Relaxed structures: Pm-3m HfRu(100) on P4/nmm NdOCl(001)

8 cells of HfRu(100) on 5 of NdOCl(001), with [01-1] along [120]; the film is strained by −1.0% and −1.0% in the plane and +0.7% along its normal. The learned potential PET-MAD placed the film on the substrate, for up to three pairs of terminations. DFT then relaxed up to 6 Å on each side of the interface, with the rest of the substrate held and the rest of the film rigid, and the same atoms of each slab alone.

The interface (30 Cl, 32 Hf, 30 Nd, 30 O and 32 Ru atoms), relaxed in r2SCAN+rVV10:
154
Lattice="4.0312 8.0624 0 -8.0624 4.0312 0 0 0 46.08" pbc="T T F"
Cl -6.047 4.033 6.906
Cl -2.016 4.033 6.906
Cl 2.015 4.033 6.906
Cl -2.016 8.064 6.906
Cl 2.015 8.064 6.906
Nd -4.029 2.016 8.343
Nd 0.002 2.016 8.343
Nd -4.029 6.047 8.343
Nd 0.002 6.047 8.343
Nd -4.029 10.078 8.343
O -2.011 2.016 9.586
O -8.057 4.032 9.589
O -4.026 4.032 9.589
O 0.005 4.032 9.589
O -6.042 6.048 9.586
O -2.011 6.048 9.586
O 2.02 6.048 9.586
O -4.026 8.064 9.589
O 0.005 8.064 9.589
O -2.011 10.079 9.586
Nd -6.044 4.033 10.826
Nd -2.013 4.033 10.826
Nd -6.044 8.064 10.826
Nd -2.013 8.064 10.826
Nd 2.018 8.064 10.826
Cl -4.031 2.016 12.218
Cl 0 2.016 12.218
Cl -4.031 6.047 12.218
Cl 0 6.047 12.218
Cl -4.031 10.078 12.218
Cl -6.047 4.031 13.95
Cl -2.016 4.031 13.95
Cl 2.016 4.031 13.95
Cl -2.016 8.062 13.95
Cl 2.016 8.062 13.95
Nd -4.031 2.016 15.281
Nd 0 2.016 15.281
Nd -4.031 6.047 15.281
Nd 0 6.047 15.281
Nd -4.031 10.078 15.281
O 0 0 16.467
O -2.016 2.016 16.467
O -4.031 4.031 16.467
O 0 4.031 16.467
O -6.047 6.047 16.467
O -2.016 6.047 16.467
O 2.016 6.047 16.467
O -4.031 8.062 16.467
O 0 8.062 16.467
O -2.016 10.078 16.467
Nd -6.047 4.031 17.652
Nd -2.016 4.031 17.652
Nd 2.016 4.031 17.652
Nd -2.016 8.062 17.652
Nd 2.016 8.062 17.652
Cl -4.031 2.016 18.983
Cl 0 2.016 18.983
Cl -4.031 6.047 18.983
Cl 0 6.047 18.983
Cl -4.031 10.078 18.983
Cl -6.047 4.031 20.715
Cl -2.016 4.031 20.715
Cl 2.016 4.031 20.715
Cl -2.016 8.062 20.715
Cl 2.016 8.062 20.715
Nd -4.025 10.084 22.041
Nd -0.005 10.072 22.041
Nd 0.001 2.024 22.078
Nd -4.031 6.047 22.063
Nd 0 6.038 22.078
O -2.031 2.021 23.218
O -4.048 4.039 23.228
O 2.032 6.041 23.217
O -4.014 8.054 23.228
O -2.015 10.078 23.218
O 0.006 0.012 23.268
O 0 4.031 23.303
O -6.05 6.042 23.301
O -2.011 6.051 23.301
O -0.005 8.05 23.268
Nd -2.054 4.024 24.441
Nd -6.008 8.069 24.441
Nd 2.016 8.062 24.437
Nd -6.045 4.01 24.454
Nd -2.016 8.083 24.454
Cl -4.086 2.072 25.626
Cl -3.975 10.022 25.626
Cl -4.03 6.048 25.813
Cl -0.357 2.042 25.874
Cl 0.36 6.021 25.875
Ru -0.449 0.61 27.908
Ru -4.476 2.471 27.944
Ru -1.424 3.443 27.929
Ru 1.426 4.623 27.93
Ru -5.457 5.578 27.89
Ru -2.602 6.519 27.89
Ru 0.451 7.455 27.908
Ru -3.583 9.626 27.944
Hf -6.534 3.53 29.248
Hf -1.526 8.567 29.248
Hf -2.508 1.491 29.283
Hf 0.561 2.534 29.299
Hf -3.521 4.506 29.267
Hf -0.559 5.532 29.299
Hf 2.511 6.575 29.284
Hf -4.538 7.591 29.267
Ru -0.495 0.497 31.009
Ru -4.536 2.52 31.009
Ru -1.514 3.527 31.019
Ru 1.517 4.54 31.019
Ru -5.54 5.54 31.005
Ru -2.52 6.557 31.005
Ru 0.498 7.569 31.009
Ru -3.523 9.577 31.009
Hf -2.52 1.512 32.549
Hf -6.548 3.526 32.542
Hf -3.527 4.536 32.546
Hf 2.523 6.554 32.549
Hf -4.532 7.561 32.546
Hf -1.512 8.571 32.542
Hf 0.507 2.519 32.552
Hf -0.504 5.547 32.552
Ru -0.503 0.505 34.209
Ru -4.534 2.521 34.209
Ru -1.51 3.529 34.209
Ru 1.513 4.537 34.209
Ru -5.541 5.544 34.209
Ru -2.518 6.552 34.209
Ru 0.505 7.56 34.209
Ru -3.526 9.576 34.209
Hf -2.517 1.513 35.821
Hf 0.507 2.521 35.821
Hf -6.548 3.529 35.821
Hf -3.524 4.537 35.821
Hf -0.501 5.544 35.821
Hf 2.522 6.552 35.821
Hf -4.532 7.56 35.821
Hf -1.509 8.568 35.821
Ru -0.504 0.503 37.514
Ru -4.535 2.519 37.514
Ru -1.511 3.526 37.514
Ru 1.512 4.534 37.514
Ru -5.543 5.542 37.514
Ru -2.519 6.55 37.514
Ru 0.504 7.558 37.514
Ru -3.527 9.573 37.514
Hf -2.516 1.514 39.085
Hf 0.507 2.522 39.085
Hf -6.548 3.53 39.085
Hf -3.524 4.538 39.085
Hf -0.501 5.546 39.085
Hf 2.523 6.553 39.085
Hf -4.532 7.561 39.085
Hf -1.509 8.569 39.085

The strained slab of Pm-3m HfRu(100) alone (32 Hf and 32 Ru atoms), relaxed in r2SCAN+rVV10:
64
Lattice="4.0312 8.0624 0 -8.0624 4.0312 0 0 0 25.6" pbc="T T F"
Ru -0.508 0.504 7.285
Ru -4.534 2.518 7.285
Ru -1.512 3.529 7.286
Ru 1.51 4.54 7.285
Ru -5.543 5.545 7.283
Ru -2.517 6.554 7.285
Ru 0.504 7.56 7.286
Ru -3.528 9.576 7.286
Hf -2.519 1.515 8.592
Hf 0.504 2.522 8.588
Hf -6.55 3.53 8.588
Hf -3.527 4.537 8.588
Hf -0.504 5.544 8.591
Hf 2.52 6.553 8.592
Hf -4.535 7.561 8.589
Hf -1.512 8.569 8.591
Ru -0.504 0.506 10.337
Ru -4.535 2.522 10.337
Ru -1.512 3.53 10.337
Ru 1.512 4.537 10.337
Ru -5.543 5.545 10.337
Ru -2.52 6.553 10.337
Ru 0.504 7.561 10.338
Ru -3.527 9.577 10.337
Hf -2.52 1.515 11.865
Hf 0.504 2.523 11.864
Hf -6.551 3.531 11.864
Hf -3.527 4.538 11.864
Hf -0.504 5.546 11.865
Hf 2.519 6.554 11.865
Hf -4.535 7.562 11.864
Hf -1.512 8.57 11.865
Ru -0.504 0.507 13.529
Ru -4.535 2.523 13.529
Ru -1.512 3.53 13.529
Ru 1.511 4.538 13.529
Ru -5.543 5.546 13.529
Ru -2.52 6.554 13.529
Ru 0.504 7.562 13.529
Ru -3.528 9.577 13.529
Hf -2.518 1.515 15.142
Hf 0.505 2.522 15.142
Hf -6.549 3.53 15.142
Hf -3.526 4.538 15.142
Hf -0.502 5.546 15.142
Hf 2.521 6.554 15.142
Hf -4.534 7.561 15.142
Hf -1.51 8.569 15.142
Ru -0.505 0.505 16.835
Ru -4.536 2.52 16.835
Ru -1.513 3.528 16.835
Ru 1.51 4.536 16.835
Ru -5.544 5.544 16.835
Ru -2.521 6.551 16.835
Ru 0.503 7.559 16.835
Ru -3.529 9.575 16.835
Hf -2.518 1.516 18.405
Hf 0.505 2.524 18.405
Hf -6.549 3.532 18.405
Hf -3.526 4.539 18.405
Hf -0.502 5.547 18.405
Hf 2.521 6.555 18.405
Hf -4.534 7.563 18.405
Hf -1.51 8.571 18.405

The interface (30 Cl, 32 Hf, 30 Nd, 30 O and 32 Ru atoms), relaxed in r2SCAN+rVV10:
154
Lattice="4.0312 8.0624 0 -8.0624 4.0312 0 0 0 46.08" pbc="T T F"
Cl -6.047 4.033 6.812
Cl -2.016 4.033 6.812
Cl 2.015 4.033 6.812
Cl -2.016 8.064 6.812
Cl 2.015 8.064 6.812
Nd -4.029 2.016 8.25
Nd 0.002 2.016 8.25
Nd -4.029 6.047 8.25
Nd 0.002 6.047 8.25
Nd -4.029 10.078 8.25
O -2.011 2.016 9.493
O -8.057 4.032 9.496
O -4.026 4.032 9.496
O 0.005 4.032 9.496
O -6.042 6.048 9.493
O -2.011 6.048 9.493
O 2.02 6.048 9.493
O -4.026 8.064 9.496
O 0.005 8.064 9.496
O -2.011 10.079 9.493
Nd -6.044 4.033 10.733
Nd -2.013 4.033 10.733
Nd -6.044 8.064 10.733
Nd -2.013 8.064 10.733
Nd 2.018 8.064 10.733
Cl -4.031 2.016 12.125
Cl 0 2.016 12.125
Cl -4.031 6.047 12.125
Cl 0 6.047 12.125
Cl -4.031 10.078 12.125
Cl -6.047 4.031 13.857
Cl -2.016 4.031 13.857
Cl 2.016 4.031 13.857
Cl -2.016 8.062 13.857
Cl 2.016 8.062 13.857
Nd -4.031 2.016 15.188
Nd 0 2.016 15.188
Nd -4.031 6.047 15.188
Nd 0 6.047 15.188
Nd -4.031 10.078 15.188
O 0 0 16.373
O -2.016 2.016 16.373
O -4.031 4.031 16.373
O 0 4.031 16.373
O -6.047 6.047 16.373
O -2.016 6.047 16.373
O 2.016 6.047 16.373
O -4.031 8.062 16.373
O 0 8.062 16.373
O -2.016 10.078 16.373
Nd -6.047 4.031 17.559
Nd -2.016 4.031 17.559
Nd 2.016 4.031 17.559
Nd -2.016 8.062 17.559
Nd 2.016 8.062 17.559
Cl -4.031 2.016 18.89
Cl 0 2.016 18.89
Cl -4.031 6.047 18.89
Cl 0 6.047 18.89
Cl -4.031 10.078 18.89
Cl -6.047 4.031 20.622
Cl -2.016 4.031 20.622
Cl 2.016 4.031 20.622
Cl -2.016 8.062 20.622
Cl 2.016 8.062 20.622
Nd 0.006 6.048 21.9
Nd -4.024 2.023 21.959
Nd 0.005 2.008 21.962
Nd -4.034 6.046 21.961
Nd -4.02 10.075 21.96
O 0.003 4.035 23.084
O 2.018 6.046 23.09
O -2.006 6.051 23.085
O 0.009 8.06 23.089
O -2.009 2.014 23.154
O -8.05 4.029 23.191
O -4.036 4.032 23.187
O -6.043 6.036 23.195
O -4.027 8.059 23.153
O -2.009 10.086 23.18
Nd 1.997 4.044 24.307
Nd -1.997 4.055 24.301
Nd 2.01 8.039 24.306
Nd -1.986 8.053 24.302
Nd -6.045 4.028 24.356
Cl 0.007 6.049 25.534
Cl -0.106 2.318 25.747
Cl 0.112 9.816 25.736
Cl -4.272 9.942 25.729
Cl -3.708 6.14 25.753
Hf -1.946 2.019 27.846
Hf -3.978 8.065 27.836
Hf 1.079 2.991 28.034
Hf 3.137 7.065 28.035
Hf -0.951 9.082 28.048
Hf -2.959 5.042 28.05
Hf 0.096 6.044 28.097
Hf -5.968 4.036 28.194
Ru 0.055 1.005 29.598
Ru -3.924 3.03 29.597
Ru -0.927 4.026 29.567
Ru 2.105 5.039 29.568
Ru -4.965 6.074 29.598
Ru -1.938 7.055 29.569
Ru 1.089 8.07 29.567
Ru -2.938 10.053 29.595
Hf -1.936 2.017 31.225
Hf -3.95 8.062 31.224
Hf 1.09 3.028 31.261
Hf -5.963 4.032 31.299
Hf -2.937 5.041 31.264
Hf 0.084 6.047 31.279
Hf 3.102 7.056 31.261
Hf -0.926 9.067 31.262
Ru -0.928 4.031 32.847
Ru 2.098 5.036 32.848
Ru -1.934 7.057 32.847
Ru 1.093 8.062 32.847
Ru 0.075 1.009 32.852
Ru -3.943 3.022 32.852
Ru -4.955 6.053 32.852
Ru -2.943 10.071 32.851
Hf -1.932 2.015 34.517
Hf 1.091 3.023 34.517
Hf -5.963 4.031 34.517
Hf -2.94 5.039 34.517
Hf 0.084 6.047 34.517
Hf 3.107 7.054 34.517
Hf -3.948 8.062 34.517
Hf -0.924 9.07 34.517
Ru 0.084 1.005 36.064
Ru -3.947 3.021 36.064
Ru -0.924 4.029 36.064
Ru 2.099 5.037 36.064
Ru -4.955 6.044 36.064
Ru -1.932 7.052 36.064
Ru 1.092 8.06 36.064
Ru -2.94 10.075 36.064
Hf -1.929 2.014 37.783
Hf 1.094 3.022 37.783
Hf -5.961 4.029 37.783
Hf -2.937 5.037 37.783
Hf 0.086 6.045 37.783
Hf 3.109 7.053 37.783
Hf -3.945 8.06 37.783
Hf -0.922 9.068 37.783
Ru 0.084 1.004 39.108
Ru -3.947 3.02 39.108
Ru -0.924 4.027 39.108
Ru 2.1 5.035 39.108
Ru -4.955 6.043 39.108
Ru -1.931 7.051 39.108
Ru 1.092 8.059 39.108
Ru -2.939 10.074 39.108

The strained slab of Pm-3m HfRu(100) alone (32 Hf and 32 Ru atoms), relaxed in r2SCAN+rVV10:
64
Lattice="4.0312 8.0624 0 -8.0624 4.0312 0 0 0 25.6" pbc="T T F"
Hf -1.89 2.017 7.327
Hf 1.13 3.019 7.337
Hf -5.919 4.027 7.338
Hf -2.894 5.038 7.333
Hf 0.129 6.044 7.335
Hf 3.147 7.06 7.331
Hf -3.906 8.065 7.336
Hf -0.876 9.066 7.336
Ru 0.127 1.006 8.858
Ru -3.904 3.021 8.858
Ru -0.881 4.029 8.859
Ru 2.143 5.037 8.858
Ru -4.912 6.045 8.857
Ru -1.889 7.053 8.858
Ru 1.135 8.06 8.859
Ru -2.896 10.076 8.857
Hf -1.889 2.013 10.55
Hf 1.135 3.019 10.553
Hf -5.919 4.027 10.553
Hf -2.896 5.037 10.55
Hf 0.128 6.043 10.552
Hf 3.15 7.053 10.55
Hf -3.904 8.06 10.551
Hf -0.88 9.066 10.553
Ru 0.127 1.005 12.139
Ru -3.904 3.021 12.139
Ru -0.881 4.028 12.139
Ru 2.143 5.036 12.138
Ru -4.912 6.044 12.138
Ru -1.888 7.052 12.138
Ru 1.135 8.06 12.139
Ru -2.896 10.075 12.138
Hf -1.888 2.013 13.806
Hf 1.135 3.021 13.806
Hf -5.92 4.029 13.806
Hf -2.896 5.037 13.806
Hf 0.127 6.045 13.806
Hf 3.151 7.052 13.806
Hf -3.904 8.06 13.806
Hf -0.881 9.068 13.806
Ru 0.127 1.003 15.353
Ru -3.904 3.019 15.353
Ru -0.88 4.027 15.353
Ru 2.143 5.034 15.353
Ru -4.912 6.042 15.353
Ru -1.888 7.05 15.353
Ru 1.135 8.058 15.353
Ru -2.896 10.073 15.353
Hf -1.886 2.012 17.072
Hf 1.138 3.019 17.072
Hf -5.917 4.027 17.072
Hf -2.894 5.035 17.072
Hf 0.13 6.043 17.072
Hf 3.153 7.05 17.072
Hf -3.901 8.058 17.072
Hf -0.878 9.066 17.072
Ru 0.128 1.002 18.396
Ru -3.903 3.018 18.396
Ru -0.88 4.025 18.396
Ru 2.143 5.033 18.396
Ru -4.911 6.041 18.396
Ru -1.888 7.049 18.396
Ru 1.136 8.057 18.396
Ru -2.896 10.072 18.396
